Relaxed surfaces of NiS (P42/m)

Miller indices refer to the conventional cell with roughly a = 6.0 Å, c = 6.2 Å. A slab's termination, or an adsorbate's site, needn't be the most stable one. Unless it was free, the lattice is the bulk crystal's, which may come from another functional.

A (100) slab (32 Ni and 32 S atoms), relaxed in r2SCAN:
64
Lattice="8.7168 0 0 0.2385 8.7135 0 0 0 26.1376" pbc="T T F"
S 3.196 0.183 6.851
Ni 3.407 1.998 7.887
Ni 1.485 0.521 8.112
S 5.498 2.054 8.059
Ni 3.014 7.244 8.148
S 1.023 6.48 8.221
Ni 5.078 8.674 8.45
S 7.188 4.583 8.561
S 2.731 3.933 8.712
Ni 0.585 4.311 8.688
S 4.851 6.39 8.705
S 7.177 8.352 8.806
S 0.321 2.111 8.875
Ni 5.867 3.257 9.843
Ni 6.785 6.458 9.844
Ni 2.272 2.212 10.004
Ni 1.407 7.596 9.986
Ni 3.483 5.52 10.171
Ni 7.634 1.168 10.274
S 4.185 2.343 11.086
S 2.07 0.425 11.229
S 8.547 6.696 11.161
S 6.532 4.76 11.303
Ni 4.264 0.171 11.478
Ni 8.732 4.53 11.538
S 2.202 4.702 11.832
S 6.403 0.36 11.917
S 4.211 6.741 11.894
S 8.428 2.384 11.97
Ni 3.399 3.235 13.003
Ni 2.371 6.533 13.017
Ni 7.795 7.576 13.03
Ni 1.16 1.137 13.107
Ni 6.584 2.18 13.121
Ni 5.556 5.479 13.135
S 4.744 1.972 14.244
S 0.528 6.33 14.168
S 2.553 8.353 14.221
S 6.753 4.011 14.305
Ni 0.223 4.183 14.599
Ni 4.691 8.543 14.659
S 2.423 3.953 14.835
S 6.886 8.289 14.908
S 0.408 2.018 14.977
S 4.77 6.371 15.052
Ni 1.321 7.546 15.863
Ni 5.472 3.194 15.967
Ni 6.683 6.502 16.133
Ni 7.548 1.117 16.152
Ni 2.17 2.256 16.294
Ni 3.088 5.456 16.295
S 1.778 0.362 17.331
S 8.635 6.603 17.263
S 4.104 2.324 17.432
Ni 8.37 4.403 17.449
S 6.225 4.78 17.426
S 1.767 4.131 17.577
Ni 3.877 0.04 17.687
S 7.932 2.234 17.917
Ni 5.941 1.469 17.99
Ni 7.47 8.192 18.025
S 3.457 6.66 18.078
Ni 5.548 6.715 18.25
S 5.759 8.53 19.287

A (100) slab (16 Ni and 16 S atoms), relaxed in r2SCAN with the first 11 atoms held:
32
Lattice="6.0788 0 0 0 6.2475 0 0 0 25.8263" pbc="T T F"
Ni 1.576 0 11.406
Ni 0 3.124 11.606
Ni 4.503 0 11.805
S 1.163 1.7 12.757
S 1.163 4.548 12.757
Ni 2.84 3.124 13.069
S 4.191 1.424 13.482
S 4.191 4.823 13.482
Ni 3.039 0 14.645
Ni 0 1.562 14.645
Ni 0 4.686 14.645
S 4.621 5.561 7.212
S 4.172 2.14 7.577
Ni 3.086 0.35 8.366
Ni 3.757 4.082 8.406
Ni 5.857 1.612 8.794
Ni 6.058 5.227 8.751
S 1.954 4.916 9.576
S 1.758 1.472 9.714
Ni 3.08 3.153 10.404
S 4.894 4.58 10.477
S 4.776 1.73 10.616
S 1.89 1.443 15.807
S 1.889 4.807 15.809
Ni 3.222 3.126 16.165
S 4.873 1.692 16.517
S 4.873 4.562 16.517
Ni 1.561 0.002 17.443
Ni 5.973 3.127 17.698
Ni 5.339 0.003 17.878
S 0.629 1.441 18.842
S 0.629 4.813 18.843

A (111) slab (48 Ni and 48 S atoms), relaxed in r2SCAN:
96
Lattice="8.7168 0 0 0.2385 14.9577 0 0 0 24.6035" pbc="T T F"
S 7.042 1.639 7.53
Ni 8.191 3.408 7.53
S 3.27 9.495 7.824
S 2.551 0.82 7.94
S 7.078 8.304 7.861
S 0.238 5.367 7.995
S 4.631 12.895 7.991
S 0.199 12.429 8.136
S 4.51 4.97 8.16
Ni 5.759 3.171 8.299
Ni 6.747 12.551 8.327
Ni 2.346 5.075 8.378
Ni 5.661 6.814 8.382
Ni 1.64 10.788 8.425
Ni 1.345 14.284 8.363
Ni 4.469 0.028 8.703
Ni 0.26 7.522 8.661
S 4.782 10.134 9.213
S 0.361 2.644 9.303
Ni 6.962 9.926 9.348
Ni 2.498 2.459 9.442
Ni 7.887 0.832 9.455
S 4.624 1.969 9.618
S 2.094 6.827 9.602
Ni 3.693 8.287 9.609
S 0.413 9.46 9.571
S 6.547 14.281 9.566
Ni 3.631 11.928 9.72
Ni 7.923 4.448 9.819
S 6.566 6.117 10.138
S 2.269 13.574 10.101
Ni 4.7 5.107 10.437
Ni 0.416 12.544 10.414
S 7.25 11.518 10.933
S 2.818 4.086 10.956
Ni 1.374 5.746 11.419
Ni 5.84 13.22 11.377
Ni 2.238 0.242 11.517
S 0.022 0.586 11.507
S 2.838 10.862 11.535
S 7.075 3.391 11.58
Ni 6.74 7.717 11.577
S 4.543 8.053 11.587
Ni 1.329 9.281 11.638
Ni 5.559 1.803 11.657
S 4.378 0.008 11.995
S 0.16 7.497 12.02
Ni 0.239 2.606 12.302
Ni 4.716 10.084 12.302
S 4.816 5.203 12.609
S 0.556 12.672 12.583
Ni 3.635 3.408 12.946
S 2.119 1.82 13.024
Ni 8.103 10.888 12.965
S 4.889 12.116 13.017
Ni 2.692 12.452 13.027
S 0.455 4.625 13.097
Ni 6.956 4.969 13.087
S 6.595 9.307 13.068
Ni 3.592 6.949 13.227
Ni 8.058 14.423 13.184
S 6.376 1.125 13.647
S 2.182 8.651 13.671
Ni 4.494 0.104 14.167
Ni 0.299 7.625 14.189
S 7.163 6.595 14.503
S 2.866 14.051 14.465
Ni 1.271 0.764 14.785
Ni 5.801 8.241 14.883
S 4.57 3.242 14.986
S 2.885 5.888 15.038
S 0.302 10.708 15.033
Ni 5.74 11.882 14.995
S 7.339 13.342 15.002
Ni 1.307 4.379 15.149
Ni 6.695 2.752 15.161
S 0.116 2.567 15.3
Ni 2.471 10.243 15.255
S 4.65 10.035 15.391
Ni 4.724 5.183 15.901
Ni 0.456 12.646 15.942
Ni 6.847 0.136 16.226
Ni 8.087 5.885 16.241
Ni 7.792 9.381 16.179
Ni 3.772 13.354 16.222
Ni 3.434 2.04 16.305
Ni 2.686 7.618 16.276
S 4.684 0.241 16.444
S 0.516 7.74 16.467
S 4.801 7.274 16.612
S 0.478 14.802 16.609
S 6.643 4.391 16.663
S 2.354 11.865 16.743
S 6.162 10.674 16.779
Ni 1.003 1.803 17.073
S 2.151 3.572 17.074

A (110) slab (24 Ni and 24 S atoms), relaxed in r2SCAN with the first 21 atoms held:
48
Lattice="6.2475 0 0 0 8.5967 0 0 0 26.8751" pbc="T T F"
Ni 3.124 3.123 10.907
S 1.7 6.44 11.288
S 4.548 6.44 11.288
Ni 1.562 0 11.801
Ni 4.686 0 11.801
S 1.7 2.157 12.313
S 4.548 2.157 12.313
Ni 3.124 5.474 12.694
Ni 0 3.405 12.976
Ni 3.124 2.149 13.95
S 1.424 4.811 13.942
S 4.823 4.811 13.942
Ni 0 6.448 13.95
S 1.424 8.084 13.958
S 4.823 8.084 13.958
Ni 0 0.894 14.924
Ni 3.124 7.421 15.205
S 1.7 2.141 15.587
S 4.548 2.141 15.587
Ni 1.562 4.298 16.099
Ni 4.686 4.298 16.099
S 2.968 2.723 7.069
Ni 4.318 4.319 7.802
Ni 1.843 4.408 7.773
S 4.683 6.394 7.972
S 1.63 6.474 7.951
Ni 3.258 1.317 8.667
Ni 0.031 7.605 8.765
Ni 6.243 2.147 9.513
Ni 3.136 6.483 9.548
S 1.468 0.541 9.597
S 4.885 0.45 9.691
S 1.404 3.783 9.723
S 4.831 3.762 9.751
Ni 6.245 5.207 10.64
S 4.669 6.443 16.643
S 1.638 6.48 16.632
Ni 3.097 1.095 16.933
Ni 0.006 7.825 17.254
Ni 4.871 2.56 17.837
S 3.003 3.757 17.848
Ni 1.195 2.568 17.923
Ni 3.134 7.403 18.027
S 1.53 0.367 18.336
S 4.715 0.388 18.332
Ni 4.554 5.094 18.485
S 6.097 3.674 19.16
S 3.423 6.229 19.795

A (210) slab (32 Ni and 32 S atoms), relaxed in r2SCAN with the first 23 atoms held:
64
Lattice="6.2475 0 0 0 13.5926 0 0 0 24.663" pbc="T T F"
Ni 0 11.014 10.541
Ni 3.124 13.066 10.928
Ni 1.562 2.719 11.068
Ni 4.686 2.719 11.068
Ni 3.124 9.515 11.068
Ni 3.124 5.964 11.207
Ni 0 8.016 11.594
S 1.424 12.042 11.902
S 4.823 12.042 11.902
S 1.7 4.603 12.236
S 4.548 4.603 12.236
Ni 0 0 12.427
S 1.7 8.99 12.618
S 4.548 8.99 12.618
S 1.424 1.55 12.952
S 4.823 1.55 12.952
Ni 0 5.577 13.26
Ni 3.124 7.629 13.647
Ni 3.124 4.078 13.786
Ni 1.562 10.874 13.786
Ni 4.686 10.874 13.786
Ni 3.124 0.527 13.926
Ni 0 2.579 14.313
S 2.076 6.468 7.104
S 4.171 6.468 7.104
S 1.56 12.426 7.333
S 4.688 12.426 7.333
Ni 0 11.002 8.124
Ni 3.124 4.851 8.218
Ni 3.124 0.04 8.442
Ni 3.124 11.167 8.359
Ni 1.764 8.051 8.503
Ni 4.484 8.051 8.503
Ni 0 13.333 8.705
Ni 0 2.218 9.087
S 1.452 3.853 9.15
S 4.795 3.853 9.15
S 1.613 9.981 9.409
S 4.634 9.981 9.409
Ni 0 5.405 9.641
S 1.613 0.807 9.78
S 4.635 0.807 9.78
S 1.41 6.922 10.282
S 4.837 6.922 10.282
S 1.407 6.669 14.561
S 4.84 6.669 14.561
S 1.61 12.79 15.066
S 4.637 12.79 15.066
Ni 0 8.189 15.209
S 1.649 3.597 15.349
S 4.598 3.597 15.349
S 1.452 9.743 15.701
S 4.795 9.743 15.701
Ni 0 11.378 15.75
Ni 0 0.375 16.052
Ni 1.78 5.51 16.302
Ni 4.468 5.51 16.302
Ni 3.124 2.397 16.418
Ni 3.124 13.406 16.464
Ni 3.124 8.733 16.626
S 1.626 1.075 17.385
S 4.622 1.075 17.385
S 2.079 7.093 17.705
S 4.169 7.093 17.705

A (121) slab (40 Ni and 40 S atoms), relaxed in r2SCAN:
80
Lattice="8.7168 0 0 0.2385 10.6244 0 0 0 26.0231" pbc="T T F"
S 4.764 7.656 7.131
S 8.452 2.547 7.297
S 2.472 9.725 7.569
Ni 1.084 0.937 7.767
S 6.527 5.016 7.969
Ni 3.333 6.341 7.987
Ni 6.725 7.218 7.973
Ni 6.569 1.868 8.1
S 6.889 9.426 8.113
Ni 4.66 9.628 8.061
Ni 8.691 4.58 8.178
S 2.16 4.494 8.303
Ni 1.428 8.128 8.591
S 4.681 1.09 8.834
Ni 3.243 2.712 8.871
S 8.575 6.651 8.985
S 0.334 0.591 9.686
S 4.275 6.224 9.831
S 6.794 2.68 10.04
Ni 5.659 4.554 9.961
Ni 7.774 9.717 10.12
Ni 2.406 5.378 10.4
Ni 0.208 2.621 10.495
S 2.282 8.578 10.494
Ni 2.229 0.101 10.576
Ni 4.468 8.245 10.564
S 2.381 2.25 10.759
Ni 5.583 1.076 10.919
S 6.598 8.128 11.018
Ni 7.806 6.288 11.088
S 0.528 4.635 11.277
S 4.329 10.219 11.556
S 4.866 4.138 12.037
S 8.658 9.717 12.182
S 2.577 6.168 12.432
Ni 1.324 8 12.378
Ni 3.365 2.658 12.675
S 6.508 1.456 12.914
Ni 8.704 1.113 13.05
Ni 6.716 3.621 13.012
Ni 4.729 6.129 12.973
Ni 6.836 8.933 13.012
S 6.925 5.785 13.109
Ni 1.351 4.584 13.348
S 2.139 1.074 13.591
Ni 3.631 9.866 13.645
S 5.013 8.148 13.841
S 8.567 3.104 13.986
S 0.626 7.646 14.467
S 4.188 2.606 14.746
Ni 5.627 0.953 14.935
S 7.073 9.737 15.005
Ni 7.85 6.165 15.104
S 2.335 4.991 15.264
Ni 2.487 7.141 15.447
Ni 4.508 4.621 15.529
S 2.672 9.288 15.529
Ni 0.487 9.621 15.459
Ni 2.31 1.863 15.623
Ni 5.898 8.149 15.903
S 6.639 4.562 15.983
Ni 7.774 2.688 16.062
S 0.441 1.018 16.192
S 4.382 6.65 16.337
S 4.858 0.591 17.038
Ni 1.473 4.53 17.152
S 8.752 6.151 17.189
Ni 3.526 9.738 17.433
S 2.557 2.748 17.72
Ni 4.742 2.662 17.845
Ni 6.864 5.373 17.923
S 6.783 8.439 17.91
Ni 1.383 0.901 18.037
Ni 0.294 8.237 17.962
Ni 6.708 0.024 18.05
S 6.906 2.225 18.054
Ni 3.632 6.305 18.256
S 2.483 8.141 18.454
S 4.981 4.694 18.726
S 8.908 10.21 18.892

A (102) slab (64 Ni and 64 S atoms), relaxed in r2SCAN:
128
Lattice="12.1576 0 0 0 13.6689 0 0 0 25.0934" pbc="T T F"
S 1.491 2.253 7.577
S 7.719 2.258 7.597
S 4.817 2.196 7.686
S 6.569 9.616 7.667
S 10.867 1.937 7.828
S 3.947 8.643 7.824
S 10.036 8.75 7.801
S 0.462 9.666 7.852
Ni 12.135 3.647 8.312
Ni 6.3 3.73 8.344
Ni 4.023 0.396 8.409
Ni 6.569 0.509 8.379
Ni 5.82 7.614 8.384
Ni 11.839 7.621 8.447
Ni 0.356 0.602 8.489
Ni 4.782 10.502 8.533
Ni 10.773 10.63 8.58
S 8.373 12.922 8.625
Ni 8.147 10.707 8.708
Ni 8.719 4.915 8.825
Ni 2.094 10.677 8.825
S 2.211 12.977 8.818
S 10.866 5.498 8.864
S 1.655 6.732 8.945
S 7.772 6.791 8.88
Ni 3.065 2.629 9.048
S 4.997 5.58 8.964
Ni 9.239 2.564 9.147
S 5.321 12.59 9.131
Ni 2.95 5.046 9.326
S 11.235 12.708 9.338
Ni 2.875 8.373 9.682
Ni 8.989 8.414 9.655
S 1.282 3.769 10.048
S 7.465 3.685 10.154
Ni 9.503 13.6 10.422
S 4.12 9.96 10.579
S 10.21 9.96 10.608
S 7.239 10.711 10.645
S 1.151 10.669 10.734
Ni 3.334 13.524 10.686
S 4.309 3.161 10.811
S 10.454 3.102 10.856
Ni 1.321 5.783 11.006
Ni 7.523 5.756 10.97
Ni 0.177 2.06 11.141
Ni 6.185 2.064 11.136
Ni 10.591 5.267 11.095
Ni 6.031 8.943 11.133
Ni 4.636 5.299 11.189
Ni 12.088 8.919 11.176
Ni 0.104 12.431 11.236
Ni 6.084 12.435 11.188
S 1.817 7.848 11.522
S 7.903 7.853 11.467
S 8.063 1.055 11.778
S 11.1 0.416 11.934
S 2.012 1.104 11.891
S 4.985 0.413 11.991
S 4.914 7.301 12.047
S 10.929 7.255 11.98
Ni 2.867 11.118 11.986
Ni 8.924 11.124 11.956
Ni 9.125 2.818 12.54
Ni 3.033 2.893 12.554
S 7.243 12.079 13.047
S 7.173 5.298 13.103
Ni 3.233 8.256 13.138
Ni 9.291 8.262 13.108
S 1.228 12.125 13.113
S 10.146 4.607 13.202
S 1.057 5.295 13.16
S 4.094 4.656 13.315
S 4.255 11.527 13.627
S 10.341 11.531 13.571
Ni 7.522 0.411 13.904
Ni 6.073 6.944 13.905
Ni 12.054 6.948 13.857
Ni 0.07 10.46 13.918
Ni 1.566 0.444 13.998
Ni 5.972 3.647 13.957
Ni 11.981 3.651 13.952
Ni 6.127 10.437 13.961
Ni 4.635 13.624 14.123
Ni 10.837 13.597 14.088
S 1.704 2.609 14.237
S 7.849 2.55 14.282
Ni 8.824 5.856 14.408
S 4.919 8.669 14.448
S 11.007 8.711 14.36
S 1.948 9.42 14.486
S 8.038 9.42 14.515
Ni 2.654 5.78 14.672
S 4.693 2.026 14.939
S 10.876 1.942 15.045
Ni 3.168 10.965 15.439
Ni 9.282 11.007 15.411
Ni 9.208 0.665 15.767
S 0.922 6.672 15.755
Ni 2.918 3.147 15.946
Ni 9.092 3.082 16.046
S 6.837 6.789 15.962
S 7.161 0.131 16.13
S 10.502 12.647 16.149
S 1.292 0.213 16.23
S 4.385 12.589 16.213
Ni 3.439 0.796 16.268
S 9.947 6.403 16.275
Ni 10.063 8.703 16.268
Ni 4.01 8.673 16.385
S 3.785 6.458 16.468
Ni 1.384 8.75 16.514
Ni 11.801 5.108 16.605
Ni 7.375 8.878 16.56
Ni 0.319 11.759 16.646
Ni 5.857 1.981 16.75
Ni 5.588 5.201 16.715
Ni 8.135 5.314 16.684
Ni 6.338 11.765 16.709
Ni 0.022 2.064 16.782
S 11.696 9.714 17.241
S 1.291 3.774 17.266
S 2.122 10.63 17.293
S 8.211 10.737 17.269
S 7.341 3.515 17.407
S 5.588 9.764 17.427
S 4.438 3.453 17.497
S 10.667 3.458 17.516

A (120) slab (64 Ni and 64 S atoms), relaxed in r2SCAN:
128
Lattice="12.4949 0 0 0 13.5926 0 0 0 24.8541" pbc="T T F"
S 1.523 8.423 7.698
S 4.685 8.379 7.725
S 7.81 8.379 7.725
S 10.972 8.423 7.698
Ni 0 10.148 7.76
Ni 6.247 6.378 7.95
Ni 0 6.27 7.965
S 1.575 1.994 8.09
S 4.675 1.971 8.052
S 7.82 1.971 8.052
S 10.92 1.994 8.09
Ni 3.15 6.884 8.193
Ni 9.345 6.884 8.193
Ni 3.132 3.47 8.392
Ni 9.363 3.47 8.392
Ni 3.161 9.899 8.418
Ni 9.334 9.899 8.418
S 1.525 11.384 8.617
S 4.736 11.428 8.582
S 7.759 11.428 8.582
S 10.97 11.384 8.617
S 1.748 5.296 8.748
S 4.532 5.319 8.72
S 7.963 5.319 8.72
S 10.747 5.296 8.748
Ni 4.406 13.545 8.749
Ni 8.089 13.545 8.749
Ni 1.745 13.571 8.732
Ni 10.75 13.571 8.732
Ni 0 8.198 9.327
Ni 6.247 8.304 9.307
Ni 6.247 2.646 9.422
Ni 0 2.658 9.449
Ni 6.247 10.92 10.137
Ni 0 10.933 10.255
S 4.541 0.255 10.846
S 7.953 0.255 10.846
S 1.694 0.249 10.854
S 10.801 0.249 10.854
Ni 4.675 5.5 10.941
Ni 7.82 5.5 10.941
S 1.456 7.692 10.889
S 4.803 7.715 10.867
S 7.691 7.715 10.867
S 11.039 7.692 10.889
Ni 3.121 1.932 11.024
Ni 9.374 1.932 11.024
S 1.396 3.293 11.04
S 4.849 3.298 11.01
S 7.646 3.298 11.01
S 11.099 3.293 11.04
Ni 1.58 5.486 10.974
Ni 10.915 5.486 10.974
Ni 3.126 9.095 11.141
Ni 9.369 9.095 11.141
Ni 3.124 12.269 11.201
Ni 9.371 12.269 11.201
S 4.571 10.709 11.635
S 7.924 10.709 11.635
S 1.694 10.706 11.679
S 10.801 10.706 11.679
Ni 0 13.547 12.213
Ni 6.247 13.554 12.186
Ni 0 8.151 12.433
Ni 6.247 8.16 12.421
Ni 6.247 2.765 12.641
Ni 0 2.757 12.668
S 1.677 5.602 13.219
S 4.554 5.605 13.175
S 7.941 5.605 13.175
S 10.818 5.602 13.219
Ni 3.124 4.042 13.653
Ni 9.371 4.042 13.653
Ni 3.122 7.216 13.713
Ni 9.373 7.216 13.713
Ni 3.127 0.786 13.83
Ni 9.368 0.786 13.83
S 1.399 13.013 13.844
S 4.852 13.018 13.814
S 7.643 13.018 13.814
S 11.096 13.013 13.844
Ni 1.572 10.812 13.913
Ni 4.668 10.825 13.88
Ni 7.827 10.825 13.88
Ni 10.923 10.812 13.913
S 1.706 2.463 14.008
S 4.553 2.469 14
S 7.942 2.469 14
S 10.789 2.463 14.008
S 1.444 8.596 13.987
S 4.791 8.619 13.965
S 7.704 8.619 13.965
S 11.051 8.596 13.987
Ni 6.247 5.378 14.599
Ni 0 5.392 14.717
Ni 0 0.072 15.432
Ni 6.247 0.061 15.405
Ni 0 8.007 15.547
Ni 6.247 8.113 15.527
Ni 4.502 2.74 16.123
Ni 7.993 2.74 16.123
Ni 1.842 2.766 16.105
Ni 10.653 2.766 16.105
S 1.716 10.992 16.134
S 4.5 11.015 16.106
S 7.995 11.015 16.106
S 10.779 10.992 16.134
S 4.723 4.927 16.237
S 7.772 4.927 16.237
S 1.512 4.883 16.272
S 10.983 4.883 16.272
Ni 3.086 6.412 16.436
Ni 9.409 6.412 16.436
Ni 3.116 12.841 16.462
Ni 9.379 12.841 16.462
Ni 3.098 9.427 16.661
Ni 9.397 9.427 16.661
S 1.572 0.747 16.803
S 4.672 0.725 16.764
S 7.822 0.725 16.764
S 10.922 0.747 16.803
Ni 0 9.933 16.904
Ni 6.247 10.041 16.889
Ni 6.247 6.163 17.094
S 1.563 7.932 17.129
S 10.932 7.932 17.129
S 4.724 7.888 17.156
S 7.771 7.888 17.156
